Relaxed surfaces of Ga4Ti7O16 (P63/mmc)

Miller indices refer to the conventional cell with roughly a = 5.9 Å, c = 22.4 Å. A slab's termination, or an adsorbate's site, needn't be the most stable one. Unless it was free, the lattice is the bulk crystal's, which may come from another functional.

A (0001) slab (8 Ga, 32 O and 14 Ti atoms), relaxed in r2SCAN:
54
Lattice="5.8917 0 0 -2.9458 5.1023 0 0 0 34.7379" pbc="T T F"
Ga 2.946 1.701 7.01
O 2.946 0.006 8.336
O 1.478 2.548 8.336
O 4.414 2.548 8.336
O 0 0 8.37
Ti 0 1.767 9.198
Ti -1.415 4.219 9.198
Ti 1.415 4.219 9.198
O 0 3.402 10.507
O 1.401 0.809 10.554
O 4.491 0.809 10.554
O 2.946 3.484 10.554
Ga 2.946 1.701 11.099
Ti 0 0 11.764
Ga 0 3.402 12.405
O 0 1.626 12.97
O 2.946 1.701 12.993
O -1.538 4.289 12.97
O 1.538 4.289 12.97
Ti 1.538 0.888 14.313
Ti 4.354 0.888 14.313
Ti 2.946 3.326 14.313
O 0 0 15.157
O -1.435 2.573 15.263
O 1.435 2.573 15.263
O 0 5.059 15.263
Ga 0 3.402 16.17
Ga 0 3.402 18.567
O -1.435 2.573 19.475
O 1.435 2.573 19.475
O 0 5.059 19.475
O 0 0 19.58
Ti 1.538 0.888 20.424
Ti 4.354 0.888 20.424
Ti 2.946 3.326 20.424
O 2.946 1.701 21.745
O 0 1.626 21.767
O -1.538 4.289 21.767
O 1.538 4.289 21.767
Ga 0 3.402 22.332
Ti 0 0 22.973
Ga 2.946 1.701 23.638
O 1.401 0.809 24.183
O 4.49 0.809 24.183
O 0 3.402 24.23
O 2.946 3.484 24.183
Ti 0 1.767 25.539
Ti -1.415 4.219 25.539
Ti 1.415 4.219 25.539
O 0 0 26.367
O 2.946 0.005 26.401
O 1.478 2.548 26.401
O 4.414 2.548 26.401
Ga 2.946 1.701 27.727
